Relaxed structures from a DFT study of F on O's site next to a vacancy of O in ZrO2 (P21/c)

They can include metastable forms and reference structures, such as a clean host or a free molecule. Learned potentials proposed many of the starting structures, and made any amorphous part.

A periodic cell (FO94Zr48, charge +1), relaxed in HSE06:
143
Lattice="-4.2653 -10.3944 -5.2491 4.2653 -10.3944 5.2491 -11.1837 5.1972 5.2491" pbc="T T T"
Zr -3.369 -10.167 -3.728
O -4.934 -9.057 -2.755
O -4.479 -11.741 -2.503
O -4.487 -6.517 -2.504
O -2.613 -14.709 -1.825
O -7.756 -9.507 -1.848
O -2.61 -9.488 -1.848
O -2.605 -4.254 -1.842
Zr -6.046 -10.607 -1.53
Zr -6.089 -5.451 -1.529
Zr -3.804 -13.216 -1.08
Zr -8.972 -8.026 -1.099
Zr -3.81 -8.006 -1.099
O -2.091 -17.309 -0.801
O -7.242 -12.095 -0.806
O -2.109 -12.089 -0.795
O -12.424 -6.883 -0.778
O -7.262 -6.914 -0.79
O -2.108 -6.884 -0.779
O -0.207 -19.497 -0.13
O -5.388 -14.337 -0.118
O -0.226 -14.329 -0.118
O -10.543 -9.126 -0.119
O -5.374 -9.131 -0.126
O -0.224 -9.121 -0.125
O -5.408 -3.955 -0.126
O -10.533 -3.931 -0.116
O -0.258 -3.912 -0.113
O -4.918 -11.658 0.121
O -10.083 -6.465 0.131
O -4.929 -6.466 0.123
O -3.075 -13.885 0.802
O -8.199 -8.702 0.778
O -3.038 -8.695 0.779
O -13.341 -3.491 0.791
O -8.204 -3.496 0.797
O -3.055 -3.469 0.771
Zr -1.338 -17.961 1.094
Zr -6.488 -12.767 1.096
Zr -1.361 -12.775 1.106
Zr -11.651 -7.573 1.108
Zr -6.494 -7.582 1.104
Zr -1.337 -7.585 1.099
Zr -11.635 -2.374 1.109
Zr -6.51 -2.376 1.101
Zr -1.321 -2.43 1.17
Zr -4.271 -15.374 1.528
Zr 0.909 -15.363 1.524
Zr -9.399 -10.17 1.525
Zr -4.238 -10.171 1.527
Zr 0.915 -10.168 1.517
Zr -9.406 -4.979 1.533
Zr -4.242 -4.986 1.533
Zr 0.91 -4.991 1.53
Zr -4.242 0.215 1.519
O -2.549 -16.484 1.828
O -7.697 -11.295 1.839
O -2.51 -11.275 1.838
O -12.859 -6.09 1.835
O -7.703 -6.104 1.843
O -2.539 -6.096 1.838
O -7.699 -0.896 1.838
O -2.525 -0.901 1.791
O -5.832 -14.254 2.507
O -0.675 -14.216 2.514
O -10.974 -9.06 2.505
O -5.827 -9.061 2.498
O -0.647 -9.099 2.508
O -10.971 -3.858 2.507
O -5.816 -3.862 2.496
O -0.672 -3.868 2.517
O -5.821 1.328 2.507
O -10.51 -11.735 2.735
O -5.358 -11.725 2.745
O -5.362 -6.529 2.744
O -0.216 -6.549 2.749
O -5.359 -1.333 2.72
O -5.372 -16.93 2.753
O -10.533 -6.526 2.769
O -10.52 -1.326 2.75
O -8.646 -14.687 3.405
O -3.505 -14.705 3.419
O -8.636 -9.483 3.405
O -3.496 -9.484 3.397
O 1.663 -9.544 3.445
O -8.64 -4.293 3.415
O -3.484 -4.3 3.406
O -8.644 0.904 3.418
Zr -6.939 -15.808 3.731
Zr -12.078 -10.611 3.724
Zr -6.926 -10.604 3.718
Zr -1.782 -10.626 3.731
Zr -12.099 -5.41 3.733
Zr -6.934 -5.413 3.721
Zr -1.786 -5.433 3.735
Zr -12.095 -0.21 3.728
Zr -6.932 -0.213 3.717
Zr 0.323 -13.28 4.138
Zr -4.69 -8.018 4.146
Zr -9.844 -2.812 4.144
Zr -4.687 -2.813 4.137
Zr -9.845 2.38 4.149
Zr -9.813 -13.184 4.156
Zr -4.701 -13.213 4.152
Zr -9.843 -8.018 4.158
Zr 0.461 -8.025 4.161
F 2.105 -12.081 4.419
O -8.13 -12.078 4.473
O -2.989 -12.105 4.465
O -8.153 -6.873 4.483
O -2.988 -6.899 4.467
O -8.136 -1.696 4.46
O -6.264 -9.124 5.128
O -1.105 -9.134 5.142
O -6.258 -3.925 5.125
O -0.632 -11.673 5.314
O -11.065 3.943 5.339
O -5.803 -11.655 5.373
O -10.948 -11.648 5.368
O -10.966 -6.462 5.439
O -5.808 -6.457 5.366
O -0.653 -6.473 5.373
O -10.956 -1.255 5.372
O -5.798 -1.256 5.352
O -9.068 -8.707 6.025
O -3.932 -8.696 6.037
O 1.225 -8.689 6.042
O -9.074 -3.49 6.047
O -3.928 -3.49 6.025
O -9.109 1.717 6.044
Zr -7.372 -7.575 6.344
Zr -7.366 -2.364 6.327
Zr -2.224 -7.588 6.351
Zr -5.14 -10.17 6.775
Zr -5.107 -4.979 6.755
O -8.587 -11.289 7.097
O -8.602 -6.136 7.143
O -3.423 -6.092 7.083
O -8.569 -0.886 7.075
O -6.707 -9.051 7.758
O -6.717 -3.874 7.751
O -6.236 -6.52 7.987
Zr -7.737 -5.316 8.918

A periodic cell (FO94Zr48, net moment 1 μB), relaxed in HSE06:
143
Lattice="-4.2653 -10.3944 -5.2491 4.2653 -10.3944 5.2491 -11.1837 5.1972 5.2491" pbc="T T T"
Zr -3.367 -10.164 -3.742
O -4.938 -9.07 -2.749
O -4.474 -11.744 -2.506
O -4.481 -6.54 -2.503
O -2.615 -14.708 -1.826
O -7.754 -9.508 -1.844
O -2.609 -9.491 -1.842
O -2.608 -4.251 -1.839
Zr -6.043 -10.61 -1.532
Zr -6.078 -5.456 -1.536
Zr -3.8 -13.216 -1.083
Zr -8.969 -8.025 -1.1
Zr -3.808 -8.017 -1.098
O -2.086 -17.303 -0.799
O -7.236 -12.096 -0.807
O -2.101 -12.093 -0.788
O -12.43 -6.878 -0.788
O -7.258 -6.92 -0.79
O -2.11 -6.88 -0.784
O -0.184 -19.503 -0.113
O -5.375 -14.333 -0.12
O -0.241 -14.319 -0.12
O -10.539 -9.125 -0.12
O -5.378 -9.132 -0.124
O -0.226 -9.117 -0.122
O -5.401 -3.957 -0.128
O -10.527 -3.933 -0.119
O -0.281 -3.916 -0.117
O -4.913 -11.656 0.118
O -10.079 -6.467 0.118
O -4.929 -6.467 0.132
O -3.049 -13.887 0.797
O -8.201 -8.695 0.785
O -3.045 -8.69 0.787
O -13.325 -3.49 0.794
O -8.199 -3.498 0.787
O -3.053 -3.481 0.763
Zr -1.33 -17.985 1.082
Zr -6.49 -12.767 1.098
Zr -1.34 -12.767 1.09
Zr -11.667 -7.574 1.089
Zr -6.496 -7.578 1.108
Zr -1.335 -7.579 1.1
Zr -11.631 -2.371 1.104
Zr -6.504 -2.378 1.111
Zr -1.313 -2.425 1.162
Zr -4.256 -15.378 1.525
Zr 0.897 -15.367 1.52
Zr -9.402 -10.17 1.531
Zr -4.249 -10.173 1.524
Zr 0.921 -10.166 1.537
Zr -9.406 -4.981 1.522
Zr -4.244 -4.982 1.539
Zr 0.914 -4.984 1.523
Zr -4.244 0.208 1.522
O -2.549 -16.503 1.828
O -7.686 -11.277 1.834
O -2.538 -11.285 1.832
O -12.853 -6.086 1.835
O -7.692 -6.092 1.832
O -2.543 -6.096 1.843
O -7.693 -0.901 1.837
O -2.527 -0.912 1.804
O -5.821 -14.254 2.5
O -0.699 -14.277 2.51
O -10.977 -9.054 2.503
O -5.816 -9.054 2.503
O -0.681 -9.072 2.499
O -10.968 -3.859 2.505
O -5.81 -3.859 2.496
O -0.674 -3.866 2.514
O -5.816 1.331 2.503
O -5.365 -16.93 2.746
O -10.506 -11.72 2.745
O -5.358 -11.724 2.746
O -10.523 -6.524 2.742
O -0.211 -6.541 2.744
O -10.521 -1.328 2.75
O -5.362 -1.329 2.742
O -0.212 -11.759 2.75
O -5.367 -6.525 2.769
O -8.628 -14.679 3.41
O -3.499 -14.712 3.416
O -8.639 -9.489 3.415
O -3.49 -9.497 3.414
O 1.657 -9.516 3.4
O -8.636 -4.291 3.403
O -3.479 -4.297 3.411
O -8.643 0.901 3.414
Zr -6.943 -15.815 3.727
Zr -12.076 -10.61 3.725
Zr -6.929 -10.608 3.724
Zr -1.786 -10.612 3.721
Zr -12.082 -5.407 3.721
Zr -6.947 -5.42 3.735
Zr -1.779 -5.436 3.735
Zr -12.093 -0.214 3.726
Zr -6.946 -0.206 3.723
Zr 0.336 -13.278 4.137
Zr -4.695 -13.215 4.149
Zr 0.484 -8.046 4.139
Zr -9.839 -2.814 4.147
Zr -4.686 -2.809 4.145
Zr -9.903 2.41 4.125
Zr -9.823 -13.203 4.152
Zr -9.84 -8.004 4.151
Zr -4.696 -8.021 4.161
O -8.129 -12.078 4.472
O -2.977 -12.108 4.454
F 2.067 -12.062 4.464
O -8.146 -6.883 4.456
O -2.992 -6.896 4.467
O -8.134 -1.698 4.456
O -6.252 -9.142 5.127
O -1.104 -9.146 5.13
O -6.255 -3.934 5.115
O -11.016 3.932 5.348
O -5.794 -11.666 5.373
O -0.651 -11.683 5.366
O -10.948 -11.643 5.369
O -10.957 -6.452 5.371
O -5.809 -6.481 5.428
O -0.656 -6.468 5.372
O -10.955 -1.252 5.367
O -5.802 -1.256 5.366
O -9.108 -8.686 6.043
O -3.912 -8.706 6.028
O 1.227 -8.703 6.033
O -9.071 -3.492 6.029
O -3.934 -3.452 6.038
O -9.126 1.727 6.053
Zr -2.217 -7.581 6.349
Zr -7.362 -2.371 6.338
Zr -7.377 -7.587 6.385
Zr -5.123 -10.168 6.776
Zr -5.122 -4.981 6.758
O -8.58 -11.276 7.093
O -8.547 -6.077 7.075
O -3.433 -6.105 7.088
O -8.567 -0.886 7.075
O -6.669 -9.047 7.75
O -6.695 -3.841 7.739
Zr -7.673 -5.411 8.868

A periodic cell (FO94Zr48, charge -1), relaxed in HSE06:
143
Lattice="-4.2653 -10.3944 -5.2491 4.2653 -10.3944 5.2491 -11.1837 5.1972 5.2491" pbc="T T T"
Zr -3.374 -10.164 -3.754
O -4.942 -9.072 -2.749
O -4.478 -11.744 -2.502
O -4.48 -6.545 -2.503
O -2.617 -14.706 -1.825
O -7.753 -9.506 -1.842
O -2.61 -9.49 -1.842
O -2.614 -4.26 -1.831
Zr -6.043 -10.61 -1.532
Zr -6.075 -5.458 -1.539
Zr -3.802 -13.215 -1.084
Zr -8.971 -8.024 -1.1
Zr -3.803 -8.018 -1.098
O -2.083 -17.302 -0.804
O -7.233 -12.097 -0.812
O -2.105 -12.092 -0.788
O -12.427 -6.863 -0.788
O -7.256 -6.921 -0.791
O -2.108 -6.884 -0.784
O -0.181 -19.504 -0.112
O -5.376 -14.332 -0.121
O -0.244 -14.317 -0.12
O -10.538 -9.124 -0.121
O -5.377 -9.131 -0.123
O -0.227 -9.114 -0.125
O -5.403 -3.959 -0.129
O -10.522 -3.937 -0.119
O -0.306 -3.915 -0.112
O -4.912 -11.653 0.119
O -10.071 -6.469 0.119
O -4.928 -6.466 0.134
O -3.049 -13.886 0.797
O -8.2 -8.692 0.786
O -3.046 -8.689 0.789
O -13.318 -3.498 0.788
O -8.196 -3.503 0.786
O -3.063 -3.478 0.771
Zr -1.323 -17.992 1.074
Zr -6.497 -12.767 1.099
Zr -1.337 -12.766 1.089
Zr -11.684 -7.573 1.076
Zr -6.495 -7.577 1.108
Zr -1.331 -7.575 1.098
Zr -11.632 -2.374 1.102
Zr -6.501 -2.381 1.113
Zr -1.311 -2.424 1.156
Zr -4.253 -15.378 1.524
Zr 0.899 -15.368 1.52
Zr -9.405 -10.166 1.533
Zr -4.249 -10.173 1.526
Zr 0.927 -10.16 1.54
Zr -9.407 -4.986 1.521
Zr -4.246 -4.98 1.543
Zr 0.92 -4.969 1.511
Zr -4.243 0.207 1.523
O -2.543 -16.502 1.824
O -7.68 -11.263 1.833
O -2.539 -11.286 1.83
O -12.856 -6.085 1.837
O -7.691 -6.094 1.832
O -2.542 -6.092 1.84
O -7.688 -0.911 1.835
O -2.53 -0.909 1.809
O -0.7 -14.278 2.508
O -5.811 -14.249 2.497
O -10.977 -9.051 2.501
O -5.815 -9.05 2.502
O -0.694 -9.068 2.498
O -10.971 -3.87 2.502
O -5.81 -3.858 2.497
O -0.674 -3.864 2.515
O -5.812 1.334 2.5
O -5.355 -16.931 2.743
O -0.212 -11.761 2.749
O -10.5 -11.71 2.747
O -5.358 -11.721 2.749
O -10.524 -6.524 2.742
O -0.21 -6.543 2.74
O -10.519 -1.349 2.747
O -5.359 -1.326 2.744
O -5.367 -6.524 2.771
O -8.605 -14.663 3.405
O -3.495 -14.714 3.415
O -8.638 -9.485 3.42
O -3.491 -9.502 3.413
O 1.65 -9.517 3.397
O -8.637 -4.291 3.401
O -3.48 -4.3 3.419
O -8.639 0.91 3.399
Zr -6.944 -15.817 3.725
Zr -12.074 -10.605 3.722
Zr -6.929 -10.609 3.73
Zr -1.785 -10.612 3.719
Zr -12.082 -5.408 3.718
Zr -6.953 -5.431 3.747
Zr -1.774 -5.437 3.732
Zr -12.08 -0.21 3.724
Zr -6.961 -0.197 3.719
Zr 0.34 -13.279 4.138
Zr -9.827 -13.215 4.144
Zr -4.695 -13.215 4.149
Zr 0.492 -8.054 4.131
Zr -9.836 -2.815 4.145
Zr -9.952 2.458 4.077
Zr -9.833 -7.996 4.157
Zr -4.699 -8.021 4.166
Zr -4.688 -2.807 4.151
O -8.132 -12.073 4.473
O -2.976 -12.11 4.451
F 2.036 -12.047 4.483
O -8.156 -6.875 4.458
O -2.986 -6.899 4.459
O -8.133 -1.697 4.452
O -6.239 -9.154 5.126
O -1.1 -9.147 5.127
O -6.258 -3.94 5.113
O -5.792 -11.678 5.371
O -0.657 -11.683 5.368
O -10.947 -11.641 5.367
O -5.806 -6.496 5.43
O -0.653 -6.464 5.369
O -10.963 -6.449 5.37
O -5.801 -1.253 5.367
O -10.952 -1.246 5.362
O -11.013 3.931 5.369
O -3.894 -8.71 6.017
O 1.226 -8.7 6.034
O -9.075 -3.474 6.029
O -3.942 -3.423 6.046
O -9.116 -8.682 6.056
O -9.138 1.736 6.05
Zr -2.211 -7.579 6.344
Zr -7.357 -2.37 6.342
Zr -7.37 -7.595 6.442
Zr -5.116 -10.167 6.771
Zr -5.131 -4.997 6.759
O -8.541 -6.036 7.036
O -8.585 -11.284 7.095
O -3.417 -6.096 7.074
O -8.56 -0.876 7.071
O -6.665 -9.121 7.74
O -6.696 -3.822 7.737
Zr -7.644 -5.464 8.824

A periodic cell (FO94Zr48, charge +1), relaxed in DD-r2SCAN (20.6% exact exchange):
143
Lattice="-4.2734 -10.3983 -5.2344 4.2734 -10.3983 5.2344 -11.1317 5.1992 5.2344" pbc="T T T"
Zr -3.374 -10.179 -3.717
O -4.938 -9.06 -2.74
O -4.467 -11.748 -2.502
O -4.474 -6.524 -2.502
O -2.63 -14.742 -1.797
O -7.758 -9.537 -1.821
O -2.627 -9.518 -1.82
O -2.617 -4.278 -1.819
Zr -6.033 -10.607 -1.525
Zr -6.073 -5.448 -1.525
Zr -3.798 -13.217 -1.077
Zr -8.951 -8.026 -1.095
Zr -3.804 -8.006 -1.095
O -2.067 -17.345 -0.823
O -7.205 -12.127 -0.826
O -2.086 -12.121 -0.814
O -12.372 -6.913 -0.796
O -7.223 -6.944 -0.811
O -2.087 -6.911 -0.798
O -0.214 -19.51 -0.121
O -5.38 -14.346 -0.111
O -0.234 -14.338 -0.109
O -10.52 -9.133 -0.111
O -5.366 -9.138 -0.119
O -0.231 -9.129 -0.117
O -5.398 -3.958 -0.119
O -10.51 -3.937 -0.109
O -0.265 -3.917 -0.107
O -4.895 -11.661 0.115
O -10.045 -6.468 0.125
O -4.906 -6.466 0.117
O -3.082 -13.865 0.823
O -8.189 -8.681 0.797
O -3.044 -8.674 0.799
O -13.318 -3.47 0.81
O -8.195 -3.473 0.818
O -3.058 -3.451 0.787
Zr -1.328 -17.975 1.092
Zr -6.462 -12.779 1.094
Zr -1.351 -12.787 1.104
Zr -11.612 -7.583 1.106
Zr -6.468 -7.591 1.1
Zr -1.326 -7.593 1.098
Zr -11.595 -2.383 1.106
Zr -6.486 -2.383 1.099
Zr -1.312 -2.435 1.167
Zr -4.253 -15.387 1.524
Zr 0.911 -15.377 1.519
Zr -9.367 -10.181 1.521
Zr -4.22 -10.182 1.523
Zr 0.916 -10.18 1.516
Zr -9.374 -4.989 1.53
Zr -4.224 -4.994 1.529
Zr 0.912 -4.999 1.527
Zr -4.225 0.209 1.514
O -2.513 -16.463 1.801
O -7.649 -11.276 1.812
O -2.477 -11.257 1.811
O -12.796 -6.069 1.809
O -7.655 -6.083 1.816
O -2.506 -6.074 1.812
O -7.652 -0.873 1.813
O -2.492 -0.877 1.762
O -5.812 -14.258 2.507
O -0.671 -14.225 2.515
O -10.94 -9.062 2.506
O -5.807 -9.063 2.498
O -0.642 -9.097 2.509
O -10.938 -3.86 2.508
O -5.797 -3.862 2.496
O -0.667 -3.869 2.518
O -5.801 1.33 2.508
O -5.337 -16.939 2.74
O -10.462 -11.743 2.722
O -5.324 -11.734 2.732
O -0.196 -6.553 2.735
O -5.327 -6.535 2.73
O -10.471 -1.331 2.737
O -5.326 -1.337 2.708
O -10.483 -6.532 2.756
O -8.626 -14.719 3.418
O -3.499 -14.736 3.432
O -8.615 -9.512 3.416
O -3.49 -9.516 3.41
O -8.619 -4.321 3.429
O -3.478 -4.327 3.418
O -8.624 0.876 3.432
O 1.649 -9.584 3.465
Zr -6.902 -15.811 3.721
Zr -12.028 -10.612 3.715
Zr -6.89 -10.605 3.708
Zr -1.759 -10.626 3.72
Zr -12.047 -5.409 3.724
Zr -6.897 -5.411 3.711
Zr -1.764 -5.431 3.725
Zr -12.043 -0.207 3.717
Zr -6.896 -0.21 3.708
Zr 0.338 -13.281 4.126
Zr -9.771 -13.187 4.144
Zr -4.672 -13.214 4.141
Zr -9.8 -8.018 4.148
Zr -4.661 -8.018 4.135
Zr 0.475 -8.024 4.15
Zr -9.801 -2.81 4.135
Zr -4.659 -2.81 4.127
Zr -9.802 2.385 4.139
O -8.071 -12.111 4.438
O -2.944 -12.135 4.432
F 2.142 -12.121 4.386
O -8.094 -6.901 4.449
O -2.943 -6.929 4.433
O -8.077 -1.725 4.427
O -6.232 -9.132 5.12
O -1.089 -9.141 5.134
O -6.228 -3.931 5.118
O -10.888 -11.652 5.347
O -0.601 -11.676 5.295
O -5.762 -6.459 5.346
O -5.753 -1.256 5.333
O -11.003 3.943 5.32
O -5.758 -11.659 5.353
O -10.905 -6.465 5.418
O -0.621 -6.475 5.352
O -10.896 -1.255 5.351
O -9.034 -8.69 6.027
O -3.915 -8.676 6.043
O 1.226 -8.665 6.05
O -3.911 -3.467 6.031
O -9.044 -3.469 6.057
O -9.078 1.743 6.051
Zr -7.324 -7.585 6.326
Zr -2.191 -7.597 6.334
Zr -7.319 -2.372 6.312
Zr -5.067 -4.987 6.738
Zr -5.1 -10.181 6.757
O -3.366 -6.071 7.043
O -8.498 -0.861 7.034
O -8.516 -11.272 7.057
O -8.534 -6.118 7.104
O -6.665 -9.054 7.743
O -6.674 -3.874 7.736
O -6.181 -6.527 7.961
Zr -7.683 -5.319 8.9

A periodic cell (FO94Zr48, net moment 1 μB), relaxed in DD-r2SCAN (20.6% exact exchange):
143
Lattice="-4.2734 -10.3983 -5.2344 4.2734 -10.3983 5.2344 -11.1317 5.1992 5.2344" pbc="T T T"
Zr -3.375 -10.173 -3.731
O -4.943 -9.071 -2.734
O -4.465 -11.749 -2.503
O -4.469 -6.544 -2.501
O -2.633 -14.739 -1.8
O -7.757 -9.537 -1.816
O -2.626 -9.519 -1.815
O -2.619 -4.269 -1.817
Zr -6.032 -10.61 -1.525
Zr -6.065 -5.454 -1.531
Zr -3.796 -13.216 -1.08
Zr -8.95 -8.023 -1.096
Zr -3.804 -8.016 -1.094
O -2.066 -17.336 -0.818
O -7.2 -12.128 -0.825
O -2.081 -12.123 -0.806
O -12.382 -6.909 -0.808
O -7.222 -6.949 -0.809
O -2.091 -6.905 -0.801
O -0.19 -19.516 -0.106
O -5.369 -14.342 -0.112
O -0.249 -14.329 -0.112
O -10.517 -9.132 -0.113
O -5.371 -9.138 -0.115
O -0.234 -9.124 -0.115
O -5.393 -3.961 -0.12
O -10.505 -3.938 -0.112
O -0.288 -3.92 -0.114
O -4.892 -11.659 0.113
O -10.044 -6.468 0.111
O -4.907 -6.468 0.126
O -3.055 -13.869 0.816
O -8.193 -8.672 0.805
O -3.051 -8.67 0.806
O -13.302 -3.467 0.814
O -8.192 -3.474 0.808
O -3.055 -3.465 0.779
Zr -1.32 -17.998 1.079
Zr -6.467 -12.779 1.096
Zr -1.331 -12.778 1.088
Zr -11.63 -7.583 1.086
Zr -6.472 -7.587 1.105
Zr -1.326 -7.588 1.097
Zr -11.593 -2.379 1.1
Zr -6.48 -2.386 1.11
Zr -1.306 -2.427 1.159
Zr -4.239 -15.39 1.521
Zr 0.898 -15.379 1.515
Zr -9.371 -10.179 1.527
Zr -4.232 -10.183 1.521
Zr 0.923 -10.177 1.534
Zr -9.375 -4.99 1.518
Zr -4.227 -4.991 1.536
Zr 0.914 -4.991 1.519
Zr -4.228 0.202 1.519
O -2.516 -16.486 1.803
O -7.638 -11.254 1.806
O -2.507 -11.266 1.807
O -12.791 -6.064 1.808
O -7.645 -6.07 1.805
O -2.511 -6.076 1.819
O -7.644 -0.876 1.809
O -2.499 -0.89 1.782
O -5.803 -14.259 2.501
O -0.695 -14.28 2.51
O -10.945 -9.054 2.503
O -5.796 -9.056 2.503
O -0.676 -9.074 2.499
O -10.934 -3.86 2.505
O -5.792 -3.861 2.497
O -0.67 -3.866 2.513
O -5.797 1.333 2.502
O -5.332 -16.94 2.732
O -0.193 -11.766 2.737
O -10.458 -11.72 2.732
O -5.325 -11.732 2.733
O -10.475 -6.529 2.728
O -0.192 -6.547 2.73
O -10.472 -1.333 2.735
O -5.329 -1.334 2.73
O -5.333 -6.531 2.755
O -8.61 -14.712 3.424
O -3.494 -14.743 3.428
O -8.619 -9.517 3.426
O -3.485 -9.528 3.427
O 1.649 -9.547 3.41
O -8.617 -4.32 3.415
O -3.474 -4.324 3.425
O -8.624 0.874 3.427
Zr -6.908 -15.817 3.716
Zr -12.028 -10.608 3.715
Zr -6.894 -10.608 3.714
Zr -1.766 -10.612 3.711
Zr -12.033 -5.405 3.712
Zr -6.91 -5.418 3.725
Zr -1.757 -5.434 3.725
Zr -12.041 -0.211 3.714
Zr -6.91 -0.203 3.714
Zr 0.35 -13.278 4.128
Zr -9.784 -13.202 4.139
Zr -4.667 -13.216 4.137
Zr -9.798 -8.003 4.139
Zr 0.498 -8.047 4.128
Zr -9.796 -2.812 4.136
Zr -4.659 -2.806 4.136
Zr -9.861 2.41 4.114
Zr -4.668 -8.02 4.151
O -8.07 -12.109 4.437
O -2.932 -12.14 4.42
F 2.09 -12.087 4.442
O -8.087 -6.913 4.421
O -2.948 -6.926 4.434
O -8.076 -1.726 4.42
O -1.089 -9.152 5.122
O -6.223 -9.149 5.119
O -6.227 -3.94 5.107
O -0.622 -11.685 5.347
O -10.889 -11.647 5.347
O -10.896 -1.251 5.345
O -5.758 -1.255 5.345
O -10.954 3.932 5.33
O -5.749 -11.669 5.351
O -10.898 -6.454 5.351
O -5.765 -6.483 5.407
O -0.625 -6.47 5.351
O -9.075 -8.668 6.044
O -3.898 -8.685 6.035
O 1.229 -8.684 6.037
O -9.04 -3.471 6.034
O -3.921 -3.426 6.047
O -9.096 1.751 6.059
Zr -2.185 -7.589 6.331
Zr -7.316 -2.376 6.322
Zr -7.331 -7.599 6.364
Zr -5.087 -4.987 6.742
Zr -5.085 -10.181 6.756
O -8.482 -6.065 7.035
O -3.377 -6.08 7.045
O -8.5 -0.862 7.034
O -8.512 -11.258 7.053
O -6.628 -9.054 7.733
O -6.651 -3.828 7.724
Zr -7.613 -5.417 8.841

A periodic cell (FO94Zr48, charge -1), relaxed in DD-r2SCAN (20.6% exact exchange):
143
Lattice="-4.2734 -10.3983 -5.2344 4.2734 -10.3983 5.2344 -11.1317 5.1992 5.2344" pbc="T T T"
Zr -3.383 -10.175 -3.741
O -4.947 -9.074 -2.733
O -4.469 -11.75 -2.499
O -4.469 -6.549 -2.501
O -2.635 -14.737 -1.799
O -7.756 -9.535 -1.814
O -2.629 -9.519 -1.814
O -2.624 -4.278 -1.81
Zr -6.032 -10.611 -1.523
Zr -6.062 -5.457 -1.533
Zr -3.799 -13.217 -1.081
Zr -8.952 -8.023 -1.095
Zr -3.8 -8.017 -1.093
O -2.064 -17.334 -0.822
O -7.199 -12.129 -0.827
O -2.086 -12.122 -0.805
O -12.381 -6.891 -0.805
O -7.22 -6.95 -0.809
O -2.091 -6.909 -0.8
O -0.187 -19.518 -0.106
O -5.37 -14.342 -0.113
O -0.252 -14.328 -0.112
O -10.516 -9.13 -0.114
O -5.371 -9.137 -0.114
O -0.236 -9.121 -0.118
O -5.395 -3.964 -0.12
O -10.501 -3.942 -0.113
O -0.313 -3.92 -0.109
O -4.892 -11.657 0.114
O -10.037 -6.471 0.112
O -4.906 -6.468 0.128
O -3.055 -13.87 0.816
O -8.192 -8.671 0.806
O -3.052 -8.67 0.809
O -13.297 -3.477 0.807
O -8.188 -3.481 0.805
O -3.065 -3.463 0.787
Zr -1.315 -18.006 1.071
Zr -6.475 -12.78 1.099
Zr -1.329 -12.778 1.087
Zr -11.649 -7.583 1.074
Zr -6.472 -7.587 1.107
Zr -1.323 -7.584 1.096
Zr -11.595 -2.383 1.099
Zr -6.478 -2.389 1.113
Zr -1.306 -2.426 1.153
Zr -4.237 -15.391 1.52
Zr 0.9 -15.38 1.516
Zr -9.375 -10.176 1.529
Zr -4.234 -10.183 1.523
Zr 0.927 -10.171 1.537
Zr -9.377 -4.995 1.517
Zr -4.231 -4.99 1.541
Zr 0.918 -4.977 1.507
Zr -4.228 0.2 1.521
O -2.512 -16.487 1.8
O -2.509 -11.269 1.806
O -7.633 -11.241 1.806
O -12.796 -6.065 1.813
O -7.645 -6.073 1.806
O -2.512 -6.073 1.817
O -7.639 -0.887 1.809
O -2.503 -0.89 1.791
O -5.792 -14.255 2.497
O -0.696 -14.283 2.509
O -10.946 -9.052 2.501
O -5.796 -9.053 2.503
O -0.689 -9.071 2.498
O -10.939 -3.871 2.502
O -5.792 -3.861 2.498
O -0.672 -3.865 2.515
O -5.794 1.334 2.5
O -5.322 -16.942 2.73
O -0.194 -11.769 2.737
O -10.454 -11.714 2.734
O -5.326 -11.73 2.736
O -10.478 -6.529 2.728
O -0.191 -6.549 2.726
O -10.471 -1.354 2.732
O -5.326 -1.332 2.733
O -5.334 -6.53 2.758
O -8.584 -14.69 3.416
O -3.49 -14.746 3.427
O -8.619 -9.514 3.43
O -3.486 -9.533 3.426
O 1.643 -9.546 3.406
O -8.618 -4.32 3.413
O -3.475 -4.327 3.432
O -8.62 0.883 3.412
Zr -6.91 -15.82 3.714
Zr -12.026 -10.605 3.712
Zr -6.895 -10.609 3.72
Zr -1.765 -10.613 3.711
Zr -12.034 -5.406 3.709
Zr -6.917 -5.429 3.737
Zr -1.753 -5.436 3.723
Zr -12.03 -0.208 3.713
Zr -6.926 -0.195 3.711
Zr 0.353 -13.28 4.13
Zr -9.788 -13.216 4.131
Zr -4.668 -13.218 4.138
Zr 0.505 -8.055 4.12
Zr -9.792 -7.995 4.145
Zr -9.794 -2.814 4.134
Zr -4.661 -2.805 4.142
Zr -9.912 2.459 4.064
Zr -4.673 -8.021 4.156
O -8.076 -12.102 4.441
O -2.933 -12.142 4.418
O -8.098 -6.905 4.424
O -2.943 -6.93 4.426
O -8.075 -1.726 4.417
F 2.052 -12.064 4.467
O -6.21 -9.162 5.119
O -1.085 -9.154 5.12
O -6.23 -3.945 5.106
O -5.748 -11.682 5.35
O -0.629 -11.686 5.35
O -10.889 -11.646 5.347
O -0.623 -6.467 5.348
O -5.759 -1.252 5.348
O -10.894 -1.246 5.34
O -10.906 -6.452 5.35
O -5.763 -6.499 5.409
O -10.954 3.931 5.35
O -3.879 -8.691 6.023
O 1.229 -8.683 6.038
O -9.046 -3.453 6.033
O -9.084 -8.665 6.058
O -3.929 -3.397 6.054
O -9.109 1.759 6.057
Zr -2.179 -7.589 6.326
Zr -7.312 -2.377 6.326
Zr -7.325 -7.606 6.424
Zr -5.094 -5.005 6.742
Zr -5.078 -10.182 6.751
O -3.362 -6.074 7.032
O -8.477 -6.023 6.995
O -8.494 -0.854 7.031
O -8.518 -11.269 7.057
O -6.622 -9.129 7.721
O -6.653 -3.815 7.722
Zr -7.588 -5.472 8.798
